Relaxed point defects in ZnTiN2 (Pm)

Each is one defect in a periodic cell, named by the atoms that it adds and removes. Nearby atoms may have rearranged, and its site needn't be the most stable one. Unless it was free, the lattice is the bulk crystal's, which may come from another functional.

Zn in place of one N atom (N47Ti24Zn25, charge +1), relaxed in r2SCAN+rVV10:
96
Lattice="11.2973 0 -0.0086 5.6487 9.7934 -0.0043 5.6227 0 10.3676" pbc="T T T"
Ti 6.125 3.285 0.014
Zn 3.299 4.928 0.02
Zn 8.944 4.863 0.013
Ti 11.771 6.513 0.012
Ti 6.117 6.561 0.001
Ti 8.976 8.161 -0.006
Zn 6.083 0.004 0.118
Ti 8.988 1.507 0.118
Ti 14.633 8.293 0.109
Zn 16.768 9.767 1.097
N 3.183 1.689 1.915
N 6.14 3.276 1.929
N 11.822 3.27 1.907
N 6.183 6.502 1.928
N 11.8 6.505 1.928
N 8.841 8.085 1.914
N 8.85 1.759 2.027
N 8.862 4.905 2.048
N 14.512 4.88 2.047
N 14.52 8.036 2.029
N 11.7 9.788 2.058
Ti 13.623 3.252 2.544
Zn 7.768 9.781 2.482
Zn 5.132 1.568 2.616
Ti 7.925 3.296 2.581
Zn 5.148 4.875 2.615
Zn 10.8 4.898 2.6
Ti 7.984 6.528 2.567
Ti 13.586 6.493 2.572
Zn 10.786 8.214 2.613
Zn 13.527 9.791 2.639
Zn 10.755 1.768 2.678
Zn 16.414 7.991 2.706
N 13.566 3.201 4.519
N 7.919 6.591 4.542
N 19.334 9.791 4.525
N 10.779 1.714 4.637
N 7.904 3.229 4.563
N 10.844 4.884 4.647
N 13.552 6.565 4.554
N 5.086 1.712 4.677
N 16.493 4.91 4.652
N 10.736 8.085 4.674
N 16.436 8.08 4.656
N 13.73 9.788 4.688
Ti 8.932 1.648 5.154
Ti 14.539 1.603 5.156
Ti 6.055 3.275 5.202
Ti 11.734 3.27 5.214
Zn 8.914 4.914 5.229
Zn 14.558 4.874 5.218
Ti 11.702 6.52 5.188
Ti 17.385 6.52 5.228
Ti 14.583 8.142 5.155
Ti 8.894 8.193 5.167
Zn 6.09 0.003 5.28
Zn 11.762 0.005 5.301
N 14.511 1.697 7.067
N 8.944 1.791 7.051
N 6.176 3.301 7.113
N 11.836 3.299 7.114
N 11.828 6.501 7.101
N 17.496 6.499 7.127
N 14.592 7.999 7.051
N 8.869 8.103 7.083
N 11.711 0.003 7.23
N 14.517 4.868 7.25
N 6.15 0.007 7.293
N 8.873 4.932 7.261
Zn 8.161 0 7.515
Zn 5.116 1.656 7.646
Zn 10.776 8.15 7.642
Ti 7.988 3.291 7.723
Ti 13.633 6.504 7.725
Zn 13.544 0.007 7.808
Zn 10.858 1.604 7.811
Ti 13.623 3.235 7.777
Zn 10.814 4.893 7.814
Zn 16.457 4.91 7.808
Ti 19.284 6.564 7.788
Zn 16.508 8.197 7.809
Zn 6.332 0.023 9.277
N 8.269 0 9.672
N 7.944 3.207 9.694
N 13.599 3.151 9.735
N 13.583 6.59 9.697
N 13.641 0.005 9.835
N 10.762 1.76 9.839
N 10.865 4.935 9.841
N 16.509 4.871 9.834
N 19.251 6.648 9.751
N 16.41 8.04 9.838
N 16.469 1.649 9.851
N 10.826 8.17 9.88
Ti 17.391 3.244 10.344
Ti 8.95 1.633 10.362

Zn in place of one N atom (N47Ti24Zn25, charge +3), relaxed in r2SCAN+rVV10:
96
Lattice="11.2973 0 -0.0086 5.6487 9.7934 -0.0043 5.6227 0 10.3676" pbc="T T T"
Ti 3.287 1.637 0.018
Ti 8.934 1.619 0.004
Ti 6.072 3.259 0.024
Ti 11.732 3.267 -0.005
Zn 3.276 4.908 0.021
Zn 8.925 4.885 0.017
Ti 6.081 6.524 -0.002
Ti 11.72 6.534 0.018
Ti 8.938 8.157 0.013
Ti 14.584 8.176 0.001
Zn 6.104 -0.001 0.123
Zn 0.927 0.011 1.293
N 3.284 1.749 1.934
N 8.924 1.706 1.922
N 11.841 3.232 1.916
N 6.197 3.315 1.935
N 11.851 6.478 1.929
N 6.192 6.563 1.918
N 8.938 8.039 1.929
N 14.572 8.093 1.92
N 6.072 0 2.07
N 8.875 4.895 2.054
N 14.525 4.899 2.05
Ti 13.649 6.537 2.548
Zn 7.919 0.004 2.617
Zn 5.276 1.634 2.647
Zn 10.804 1.617 2.611
Ti 7.997 3.256 2.55
Ti 13.637 3.279 2.566
Zn 5.171 4.924 2.606
Zn 10.82 4.872 2.601
Ti 7.987 6.514 2.573
Zn 10.928 8.158 2.642
Zn 16.456 8.181 2.602
Zn 8.569 9.79 2.777
N 7.944 3.193 4.52
N 13.581 3.211 4.529
N 7.93 6.583 4.537
N 13.593 6.602 4.519
N 10.775 1.685 4.601
N 10.857 4.87 4.636
N 16.506 4.922 4.633
N 16.427 8.109 4.595
N 8.084 0 4.677
N 5.11 1.73 4.697
N 10.762 8.062 4.691
N 19.418 9.792 4.659
Ti 8.948 1.623 5.184
Ti 14.573 1.65 5.221
Ti 11.726 3.245 5.189
Ti 6.092 3.298 5.174
Zn 8.925 4.888 5.215
Zn 14.574 4.905 5.211
Ti 11.74 6.495 5.172
Ti 17.373 6.549 5.186
Ti 8.927 8.143 5.224
Ti 14.6 8.172 5.177
Zn 11.768 0 5.295
Zn 11.753 9.792 5.29
N 8.897 1.734 7.098
N 14.5 1.736 7.114
N 6.198 3.342 7.083
N 11.813 3.277 7.092
N 11.849 6.451 7.081
N 17.464 6.516 7.091
N 8.85 8.057 7.116
N 14.547 8.058 7.092
N 11.729 0.001 7.226
N 14.512 4.892 7.246
N 8.863 4.903 7.25
N 11.706 9.792 7.309
Zn 8.007 0 7.599
Zn 5.13 1.729 7.594
Zn 10.777 8.062 7.589
Ti 7.982 3.272 7.742
Ti 13.633 6.521 7.741
Zn 13.551 0.002 7.808
Zn 10.833 1.576 7.802
Ti 13.591 3.272 7.756
Zn 10.8 4.869 7.8
Zn 16.449 4.925 7.797
Ti 19.242 6.52 7.757
Zn 16.483 8.217 7.795
Zn 11.584 9.79 9.3
N 7.912 3.197 9.723
N 13.542 3.193 9.733
N 13.561 6.597 9.722
N 19.192 6.602 9.734
N 13.722 0 9.837
N 10.715 1.714 9.839
N 16.376 1.745 9.787
N 10.839 4.893 9.841
N 16.489 4.897 9.838
N 10.726 8.045 9.788
N 16.367 8.08 9.834
N 7.931 -0.001 9.985

Zn in place of one N atom (N47Ti24Zn25, charge +5), loosely relaxed in r2SCAN+rVV10:
96
Lattice="11.2973 0 -0.0086 5.6487 9.7934 -0.0043 5.6227 0 10.3676" pbc="T T T"
Ti 3.318 1.628 0.01
Zn 3.279 4.867 0.023
Zn 8.929 4.925 0.019
Ti 8.97 8.164 0.005
Zn 11.753 9.792 0.069
Zn 15.655 9.792 1.376
N 9.003 1.645 1.825
N 14.654 8.146 1.82
N 3.258 1.756 1.94
N 6.22 3.265 1.899
N 11.877 3.333 1.894
N 6.23 6.458 1.9
N 11.869 6.528 1.894
N 8.91 8.034 1.935
N 5.995 0 2.01
N 8.884 4.864 2.06
N 14.531 4.931 2.056
Ti 7.996 3.223 2.514
Ti 13.645 6.571 2.511
Ti 13.662 3.293 2.586
Zn 5.181 4.82 2.604
Zn 10.831 4.975 2.599
Ti 8.014 6.5 2.594
Zn 10.871 8.16 2.646
Zn 5.219 1.631 2.65
Zn 8.509 9.792 2.691
Zn 7.697 0.014 2.782
Zn 10.701 2.114 2.773
Zn 16.351 7.678 2.769
N 7.95 3.166 4.471
N 13.598 6.63 4.469
N 10.786 1.708 4.633
N 13.596 3.214 4.554
N 10.876 4.902 4.626
N 16.525 4.892 4.622
N 7.946 6.582 4.563
N 16.438 8.087 4.628
N 19.405 9.792 4.615
N 8.076 0.001 4.699
N 5.106 1.703 4.705
N 10.758 8.091 4.701
Ti 8.945 1.626 5.21
Ti 14.574 1.634 5.237
Ti 6.097 3.263 5.181
Ti 11.745 3.288 5.214
Zn 8.94 4.867 5.187
Zn 14.589 4.927 5.183
Ti 11.746 6.53 5.178
Ti 17.392 6.506 5.211
Ti 8.928 8.161 5.242
Ti 14.595 8.17 5.203
Zn 11.778 0.002 5.271
Zn 6.1 0 5.407
N 8.927 1.753 7.088
N 6.2 3.297 7.089
N 11.808 3.309 7.095
N 11.851 6.495 7.087
N 17.459 6.483 7.094
N 14.575 8.04 7.082
N 11.723 0 7.203
N 14.524 1.743 7.159
N 8.872 4.872 7.211
N 14.521 4.922 7.207
N 8.877 8.05 7.164
N 6.137 0 7.417
Zn 8.103 0.001 7.661
Zn 5.164 1.664 7.658
Ti 7.988 3.261 7.746
Ti 13.598 3.321 7.705
Ti 7.952 6.471 7.713
Ti 13.639 6.532 7.745
Zn 10.814 8.128 7.653
Zn 13.549 0.001 7.752
Zn 10.856 1.59 7.787
Zn 10.796 4.912 7.78
Zn 16.444 4.881 7.776
Zn 16.504 8.203 7.78
Zn 11.85 9.791 9.515
N 7.917 3.184 9.722
N 13.524 3.289 9.675
N 19.172 6.504 9.674
N 13.566 6.609 9.721
N 10.753 1.742 9.817
N 16.476 4.847 9.82
N 10.825 4.944 9.824
N 16.404 8.052 9.81
N 13.812 9.792 9.797
N 19.408 9.792 9.819
N 16.384 1.653 9.884
N 10.737 8.138 9.889
Ti 14.513 1.704 10.165
Ti 20.164 8.087 10.161
Ti 11.686 3.299 10.344
Ti 17.333 6.493 10.339
Ti 17.37 3.245 10.351
Ti 11.721 6.545 10.356

Zn in place of one N atom (N47Ti24Zn25, charge -1), loosely relaxed in r2SCAN+rVV10:
96
Lattice="11.2973 0 -0.0086 5.6487 9.7934 -0.0043 5.6227 0 10.3676" pbc="T T T"
Ti 3.296 1.635 0.003
Ti 11.741 3.24 -0.006
Zn 3.285 4.876 0.02
Zn 8.931 4.918 0.02
Ti 6.092 6.554 0.005
Ti 8.946 8.161 0.005
Zn 0.517 0.004 0.12
Zn 6.1 0.001 0.065
N 6.238 3.427 1.838
N 11.892 6.366 1.819
N 8.869 1.719 1.895
N 3.253 1.78 1.885
N 11.822 3.257 1.893
N 6.178 6.536 1.906
N 8.901 8.013 1.889
N 14.522 8.076 1.889
N 11.776 0.001 2.048
N 14.533 4.882 2.05
N 8.882 4.914 2.057
N 11.619 9.792 2.091
Zn 5.237 1.848 2.318
Zn 10.889 7.94 2.309
Ti 8.007 3.282 2.542
Ti 13.655 6.512 2.532
Zn 7.883 0.001 2.585
Zn 10.814 1.562 2.599
Ti 13.612 3.247 2.581
Zn 10.815 4.834 2.611
Zn 5.163 4.964 2.625
Ti 7.964 6.546 2.597
Zn 16.464 8.233 2.596
Zn 2.177 0.001 2.935
Zn 10.212 9.789 3.61
N 13.559 3.141 4.544
N 7.924 3.208 4.505
N 13.572 6.584 4.497
N 5.115 1.735 4.624
N 10.744 1.723 4.63
N 10.849 4.889 4.634
N 16.497 4.906 4.637
N 7.911 6.651 4.562
N 10.758 8.045 4.613
N 16.392 8.07 4.627
N 13.764 9.792 4.601
Ti 14.534 1.47 5.231
Ti 8.94 1.633 5.174
Ti 11.723 3.248 5.194
Ti 6.062 3.26 5.181
Zn 8.908 4.934 5.178
Zn 14.552 4.859 5.174
Ti 11.712 6.532 5.176
Ti 17.37 6.547 5.2
Ti 14.589 8.158 5.169
Ti 8.887 8.323 5.232
Zn 17.607 9.785 5.245
Zn 6.281 0.01 5.441
N 8.897 1.728 7.082
N 14.568 1.744 7.132
N 6.171 3.276 7.093
N 11.81 3.286 7.122
N 11.824 6.52 7.09
N 17.464 6.501 7.131
N 8.924 8.052 7.138
N 14.541 8.062 7.078
N 8.864 4.877 7.211
N 14.507 4.916 7.206
N 17.355 9.787 7.206
N 6.121 0.003 7.325
Ti 7.967 3.254 7.715
Ti 13.629 3.268 7.7
Ti 7.989 6.524 7.704
Ti 13.616 6.537 7.72
Zn 19.229 9.792 7.668
Zn 7.983 0.001 7.814
Zn 5.177 1.589 7.809
Zn 10.827 1.584 7.767
Zn 10.798 4.912 7.755
Zn 16.44 4.883 7.753
Zn 10.83 8.208 7.802
Zn 16.468 8.203 7.765
N 7.911 3.199 9.684
N 13.587 3.222 9.689
N 13.559 6.597 9.691
N 19.246 6.578 9.687
N 13.697 0 9.806
N 10.76 1.747 9.838
N 16.387 1.701 9.84
N 10.832 4.933 9.797
N 16.474 4.859 9.792
N 10.748 8.095 9.846
N 16.409 8.051 9.835
N 13.758 9.792 9.821
Ti 14.552 1.619 10.344
Ti 11.736 3.32 10.286
Ti 17.385 6.473 10.265
Ti 20.21 8.177 10.339

Zn in place of one N atom (N47Ti24Zn25, charge -3), loosely relaxed in r2SCAN+rVV10:
96
Lattice="11.2973 0 -0.0086 5.6487 9.7934 -0.0043 5.6227 0 10.3676" pbc="T T T"
Zn 8.925 4.913 0.005
Ti 8.929 8.176 -0.001
Zn 6.105 0.026 0.087
Ti 3.356 1.59 0.112
Ti 8.891 1.655 0.081
Zn 3.361 5.018 0.053
Zn 6.142 9.788 0.112
N 11.861 3.336 1.736
N 6.174 3.268 1.831
N 11.821 6.491 1.822
N 6.17 6.603 1.768
N 14.591 8.083 1.825
N 8.881 8.031 1.903
N 11.778 0.018 2.035
N 3.32 1.708 2.008
N 8.912 1.758 1.98
N 8.838 4.898 2.042
N 14.581 4.971 2.041
N 11.758 9.784 2.045
Ti 13.627 3.311 2.421
Zn 10.919 1.669 2.507
Zn 10.808 4.858 2.522
Ti 13.616 6.566 2.47
Zn 10.817 8.171 2.499
Zn 13.633 9.782 2.529
Zn 5.254 1.61 2.65
Ti 7.919 3.284 2.629
Zn 5.261 5.013 2.649
Ti 7.913 6.5 2.575
Zn 16.494 8.242 2.595
Zn 7.966 9.788 2.605
N 13.631 3.313 4.419
N 13.496 6.61 4.416
N 7.908 6.648 4.534
N 13.809 0.082 4.618
N 10.918 1.764 4.556
N 7.933 3.085 4.554
N 10.805 4.898 4.582
N 10.716 8.04 4.556
N 16.456 8.077 4.616
N 13.784 9.715 4.568
N 5.232 1.831 4.702
Zn 5.704 3.887 4.757
Ti 9.047 1.559 5.033
Zn 11.76 9.651 4.958
Ti 14.671 1.742 5.104
Ti 11.786 3.316 5.129
Zn 14.777 5.039 5.102
Ti 17.284 6.379 5.141
Ti 11.689 6.516 5.117
Ti 14.633 8.083 5.114
Zn 11.806 0.014 5.22
Zn 8.804 4.844 5.169
Ti 8.896 8.207 5.159
Ti 6.751 2.061 6.223
N 6.148 0.262 7.004
N 8.781 1.791 6.982
N 14.493 1.778 7.029
N 11.837 6.616 7.041
N 11.802 3.322 7.061
N 17.493 6.513 7.088
N 14.541 8.073 7.055
N 8.92 8.168 7.074
N 11.685 0.029 7.171
N 14.472 4.909 7.228
N 8.895 5 7.204
Zn 16.494 4.814 7.551
Zn 10.881 8.366 7.641
Zn 13.516 0.049 7.741
Zn 10.77 1.615 7.719
Ti 13.584 3.295 7.725
Zn 10.839 4.987 7.702
Ti 13.628 6.548 7.702
Ti 7.982 6.595 7.688
Zn 16.478 8.205 7.731
N 6.306 3.164 7.839
Zn 13.652 9.785 7.751
Zn 16.208 1.51 7.966
Ti 8.214 3.359 8.005
N 13.556 3.22 9.694
N 10.862 4.951 9.73
N 13.572 6.617 9.666
N 19.236 6.644 9.662
N 10.759 8.164 9.68
N 8.082 0.014 9.778
N 13.704 0.042 9.797
N 10.752 1.731 9.78
N 16.453 4.954 9.782
N 16.367 8.107 9.792
N 16.325 1.656 9.911
N 8.121 3.227 9.967
Ti 17.4 3.284 10.058
Ti 11.696 3.299 10.329
Ti 17.35 6.543 10.282
Ti 11.706 6.596 10.27
Ti 20.238 8.222 10.292

Zn in place of one N atom (N47Ti24Zn25, charge +2, atomic moments summing to 0.8 μB), relaxed in r2SCAN+rVV10:
96
Lattice="11.2973 0 -0.0086 5.6487 9.7934 -0.0043 5.6227 0 10.3676" pbc="T T T"
Ti 3.28 1.634 0.013
Ti 8.921 1.621 0.003
Ti 6.079 3.261 0.026
Zn 3.274 4.905 0.015
Zn 8.921 4.887 0.006
Ti 6.083 6.53 -0.002
Ti 11.723 6.531 0.019
Ti 8.927 8.161 0.011
Ti 14.576 8.178 -0.003
Zn 11.744 9.792 0.128
Zn 0.941 0.012 1.308
N 3.29 1.738 1.938
N 8.929 1.699 1.921
N 11.837 3.224 1.914
N 6.197 3.318 1.941
N 11.854 6.473 1.935
N 6.188 6.563 1.921
N 8.949 8.045 1.933
N 14.577 8.095 1.916
N 8.879 4.892 2.046
N 14.528 4.899 2.047
N 11.729 9.791 2.078
Ti 8.001 3.255 2.549
Ti 13.655 6.538 2.546
Zn 7.93 0.003 2.619
Zn 5.28 1.635 2.645
Zn 10.804 1.605 2.613
Ti 13.637 3.273 2.555
Zn 5.172 4.925 2.607
Zn 10.821 4.868 2.598
Ti 7.99 6.516 2.561
Zn 10.933 8.153 2.642
Zn 16.459 8.193 2.602
Zn 8.598 9.788 2.786
N 7.948 3.198 4.517
N 13.583 3.211 4.523
N 7.93 6.582 4.529
N 13.594 6.599 4.517
N 10.772 1.686 4.605
N 10.857 4.873 4.635
N 16.508 4.924 4.635
N 16.425 8.111 4.596
N 8.085 0 4.683
N 5.113 1.729 4.696
N 10.762 8.064 4.693
N 19.412 9.792 4.661
Ti 8.945 1.628 5.195
Ti 14.573 1.651 5.216
Ti 11.727 3.247 5.185
Ti 6.096 3.297 5.175
Zn 8.926 4.892 5.21
Zn 14.575 4.903 5.205
Ti 11.742 6.497 5.172
Ti 17.375 6.552 5.186
Ti 8.923 8.143 5.222
Ti 14.598 8.17 5.185
Zn 6.106 0 5.301
Zn 11.764 0.002 5.3
N 8.901 1.723 7.109
N 14.5 1.728 7.108
N 6.192 3.342 7.082
N 11.808 3.278 7.087
N 11.844 6.45 7.078
N 17.461 6.514 7.092
N 8.852 8.061 7.114
N 14.551 8.066 7.098
N 11.732 -0.001 7.23
N 8.867 4.906 7.243
N 14.514 4.889 7.236
N 11.708 9.792 7.317
Zn 5.127 1.727 7.599
Zn 10.778 8.064 7.595
Zn 13.657 9.792 7.61
Ti 7.981 3.276 7.736
Ti 13.59 3.272 7.749
Ti 13.634 6.518 7.738
Zn 13.554 0.002 7.81
Zn 10.835 1.574 7.813
Zn 10.801 4.869 7.807
Zn 16.447 4.924 7.8
Ti 19.243 6.521 7.753
Zn 16.484 8.218 7.806
Zn 5.92 0.002 9.323
N 7.909 3.208 9.708
N 13.547 3.202 9.715
N 13.556 6.585 9.708
N 19.193 6.595 9.725
N 13.704 0 9.838
N 10.723 1.72 9.847
N 16.36 1.757 9.776
N 10.837 4.896 9.845
N 16.484 4.898 9.838
N 10.713 8.04 9.778
N 16.369 8.073 9.841
N 7.908 0.002 9.994
Ti 17.357 3.264 10.357

Zn in place of one N atom (N47Ti24Zn25, charge +4, atomic moments summing to 0.6 μB), loosely relaxed in r2SCAN+rVV10:
96
Lattice="11.2973 0 -0.0086 5.6487 9.7934 -0.0043 5.6227 0 10.3676" pbc="T T T"
Ti 3.306 1.631 0.009
Zn 3.276 4.88 0.018
Zn 8.925 4.912 0.014
Ti 8.959 8.161 0.003
Zn 11.743 9.792 0.075
Zn 10.355 0.001 1.463
N 8.996 1.619 1.847
N 14.644 8.176 1.844
N 3.257 1.756 1.937
N 6.226 3.266 1.906
N 11.869 3.332 1.895
N 6.221 6.461 1.898
N 11.878 6.527 1.9
N 8.91 8.034 1.932
N 6.045 0 2.019
N 8.886 4.856 2.054
N 14.535 4.939 2.051
Ti 8.011 3.208 2.519
Ti 13.661 6.585 2.518
Zn 5.229 1.609 2.644
Ti 13.659 3.303 2.569
Zn 5.183 4.834 2.604
Zn 10.833 4.962 2.599
Ti 8.01 6.49 2.577
Zn 10.88 8.183 2.638
Zn 8.403 9.792 2.649
Zn 7.812 0.004 2.698
Zn 10.778 2.011 2.772
Zn 16.429 7.784 2.767
N 7.947 3.167 4.481
N 13.588 3.221 4.534
N 7.937 6.574 4.542
N 13.595 6.629 4.48
N 13.732 -0.001 4.592
N 10.868 4.907 4.629
N 16.517 4.887 4.626
N 8.079 0 4.686
N 5.104 1.7 4.692
N 10.782 1.724 4.664
N 10.757 8.094 4.687
N 16.435 8.071 4.659
Ti 8.939 1.623 5.213
Ti 14.565 1.632 5.2
Ti 6.091 3.258 5.175
Ti 11.744 3.297 5.219
Zn 8.932 4.869 5.192
Zn 14.581 4.924 5.187
Ti 11.739 6.536 5.172
Ti 17.39 6.497 5.216
Ti 8.92 8.163 5.203
Ti 14.59 8.173 5.207
Zn 11.77 0.002 5.272
Zn 6.105 -0.001 5.389
N 14.51 1.735 7.108
N 8.911 1.757 7.098
N 6.189 3.293 7.084
N 11.815 3.31 7.106
N 11.84 6.5 7.083
N 17.466 6.482 7.105
N 14.56 8.036 7.092
N 8.862 8.059 7.112
N 11.706 0 7.202
N 8.864 4.887 7.221
N 14.513 4.907 7.217
N 6.117 -0.001 7.406
Zn 8.078 0.001 7.669
Zn 13.538 0.002 7.742
Zn 5.137 1.66 7.669
Ti 7.975 3.27 7.746
Ti 13.604 3.294 7.721
Ti 7.958 6.499 7.729
Ti 13.626 6.523 7.745
Zn 10.785 8.132 7.664
Zn 10.845 1.592 7.79
Zn 10.794 4.912 7.78
Zn 16.443 4.881 7.777
Zn 16.494 8.201 7.782
Zn 11.824 9.79 9.536
N 7.906 3.192 9.722
N 13.535 3.249 9.696
N 19.185 6.544 9.695
N 13.556 6.602 9.721
N 13.712 -0.001 9.784
N 10.74 1.741 9.822
N 16.367 1.674 9.849
N 10.828 4.93 9.824
N 16.478 4.86 9.82
N 16.392 8.052 9.815
N 13.797 9.792 9.796
N 10.72 8.116 9.854
Ti 14.507 1.654 10.241
Ti 20.157 8.14 10.239
Ti 17.339 6.504 10.349
Ti 17.356 3.249 10.351
Ti 11.69 3.287 10.355
Ti 11.706 6.541 10.354

Zn in place of one N atom (N47Ti24Zn25, charge -2, atomic moments summing to 0.8 μB), loosely relaxed in r2SCAN+rVV10:
96
Lattice="11.2973 0 -0.0086 5.6487 9.7934 -0.0043 5.6227 0 10.3676" pbc="T T T"
Zn 8.925 4.918 0
Ti 8.932 8.18 -0.005
Zn 6.102 0.025 0.095
Ti 3.34 1.604 0.089
Ti 8.894 1.655 0.091
Zn 3.354 5.011 0.051
Zn 6.142 9.786 0.111
N 6.176 3.262 1.82
N 11.859 3.334 1.782
N 11.84 6.485 1.841
N 6.176 6.619 1.757
N 14.588 8.078 1.829
N 8.883 8.042 1.895
N 11.782 0.021 2.032
N 3.316 1.722 1.992
N 8.915 1.756 1.993
N 8.847 4.907 2.037
N 14.599 4.959 2.048
N 11.755 9.78 2.056
Zn 10.908 1.647 2.532
Ti 13.65 3.309 2.457
Zn 10.803 4.877 2.548
Ti 13.636 6.559 2.492
Zn 10.814 8.162 2.493
Zn 13.635 9.78 2.523
Zn 2.32 0.002 2.609
Zn 5.244 1.609 2.636
Ti 7.921 3.296 2.609
Zn 5.284 5.015 2.592
Ti 7.917 6.51 2.563
Zn 16.493 8.247 2.586
N 13.646 3.303 4.445
N 13.527 6.603 4.444
N 7.876 3.128 4.547
N 7.91 6.649 4.521
N 13.81 0.082 4.619
N 10.915 1.767 4.57
N 10.819 4.896 4.595
N 10.711 8.017 4.554
N 16.442 8.083 4.61
N 13.77 9.743 4.572
N 5.233 1.828 4.696
Zn 5.784 3.876 4.666
Zn 11.742 9.636 4.897
Ti 9.028 1.597 5.003
Ti 14.674 1.728 5.124
Ti 11.79 3.311 5.147
Zn 14.809 4.999 5.141
Ti 17.284 6.414 5.127
Ti 11.704 6.512 5.129
Ti 14.62 8.11 5.127
Zn 11.804 0.02 5.229
Zn 8.83 4.864 5.165
Ti 8.892 8.201 5.16
Ti 6.737 1.974 6.197
N 6.137 0.236 6.997
N 8.759 1.8 6.958
N 14.502 1.767 7.046
N 11.835 6.61 7.05
N 11.806 3.318 7.076
N 17.485 6.507 7.069
N 14.542 8.079 7.059
N 8.908 8.162 7.074
N 11.679 0.027 7.177
N 14.479 4.907 7.242
N 8.893 4.998 7.199
Zn 16.482 4.843 7.603
Zn 10.867 8.352 7.64
Zn 10.762 1.614 7.722
N 6.303 3.194 7.693
Ti 13.591 3.288 7.732
Zn 10.834 4.982 7.709
Ti 13.629 6.549 7.701
Ti 7.975 6.592 7.683
Zn 16.482 8.2 7.738
Zn 13.654 9.786 7.75
Zn 13.508 0.047 7.752
Zn 16.226 1.515 7.974
Ti 8.176 3.366 7.972
N 13.562 3.217 9.7
N 10.857 4.949 9.734
N 13.577 6.621 9.663
N 19.228 6.637 9.66
N 10.753 8.168 9.68
N 8.08 0.021 9.774
N 13.707 0.045 9.807
N 10.74 1.729 9.781
N 16.47 4.929 9.799
N 16.376 8.094 9.798
N 16.336 1.678 9.912
N 8.07 3.239 9.933
Ti 17.39 3.284 10.193
Ti 11.697 3.295 10.317
Ti 17.358 6.538 10.302
Ti 11.706 6.601 10.258
Ti 20.233 8.218 10.293

Ti in place of one N atom (N47Ti25Zn24, charge +1), loosely relaxed in r2SCAN+rVV10:
96
Lattice="11.2973 0 -0.0086 5.6487 9.7934 -0.0043 5.6227 0 10.3676" pbc="T T T"
Ti 3.329 1.626 0.048
Ti 6.054 3.338 0.038
Zn 3.251 4.859 0.04
Zn 8.898 4.938 0.032
Ti 11.706 6.451 0.025
Ti 8.982 8.167 0.043
Zn 6.154 0.003 0.096
Ti 11.721 3.196 0.078
Ti 6.071 6.592 0.079
Ti 10.069 0 0.911
N 9.055 1.627 1.866
N 6.216 3.271 1.939
N 11.876 6.524 1.926
N 14.699 8.196 1.868
N 6.088 0.001 2.036
N 3.201 1.68 1.97
N 11.875 3.27 1.995
N 6.223 6.516 1.998
N 8.857 8.1 1.966
N 8.899 4.886 2.064
N 14.541 4.906 2.064
Ti 8.054 3.188 2.486
Ti 13.712 6.609 2.479
Zn 5.172 1.567 2.629
Ti 13.674 3.277 2.597
Zn 5.191 4.879 2.608
Zn 10.846 4.917 2.598
Ti 8.022 6.51 2.605
Zn 10.828 8.223 2.623
Zn 7.804 9.789 2.581
Zn 7.886 0.006 2.665
Zn 11.05 1.529 2.697
Zn 16.713 8.267 2.692
N 7.956 3.165 4.48
N 13.606 6.631 4.478
N 13.713 -0.001 4.637
N 13.607 3.208 4.579
N 10.865 4.923 4.628
N 16.511 4.871 4.629
N 7.956 6.582 4.585
N 16.45 8.095 4.649
N 8.077 0.003 4.685
N 5.101 1.691 4.695
N 10.799 1.698 4.656
N 10.755 8.102 4.689
Ti 8.958 1.629 5.174
Ti 14.567 1.613 5.225
Ti 6.103 3.247 5.154
Ti 11.725 3.285 5.161
Zn 8.938 4.855 5.189
Zn 14.583 4.938 5.183
Ti 11.754 6.545 5.151
Ti 17.371 6.508 5.159
Ti 8.922 8.179 5.223
Ti 14.61 8.167 5.166
Zn 6.114 0 5.357
Zn 11.766 0 5.388
N 8.932 1.76 7.076
N 6.183 3.284 7.071
N 11.768 3.326 7.053
N 11.833 6.506 7.069
N 17.418 6.468 7.052
N 14.583 8.032 7.069
N 14.514 1.746 7.155
N 8.858 4.852 7.219
N 14.506 4.941 7.214
N 8.868 8.047 7.151
N 11.737 0 7.321
N 11.79 9.792 7.378
Zn 8.134 -0.001 7.597
Zn 5.143 1.658 7.698
Ti 13.56 3.332 7.67
Ti 7.914 6.463 7.675
Zn 10.791 8.133 7.691
Zn 10.847 1.617 7.823
Ti 7.965 3.242 7.755
Zn 10.786 4.927 7.807
Zn 16.435 4.866 7.802
Ti 13.616 6.551 7.753
Zn 16.495 8.177 7.819
Zn 19.233 9.791 7.839
Zn 11.961 9.791 9.443
N 13.443 3.375 9.611
N 19.094 6.417 9.604
N 7.891 3.147 9.735
N 13.543 6.649 9.731
N 8.241 0 9.754
N 16.453 4.79 9.849
N 13.881 -0.001 9.905
N 16.397 1.594 9.908
N 10.759 1.763 9.854
N 10.806 5 9.852
N 16.413 8.032 9.852
N 10.752 8.195 9.917
Ti 14.482 1.821 10.234
Ti 20.137 7.969 10.231
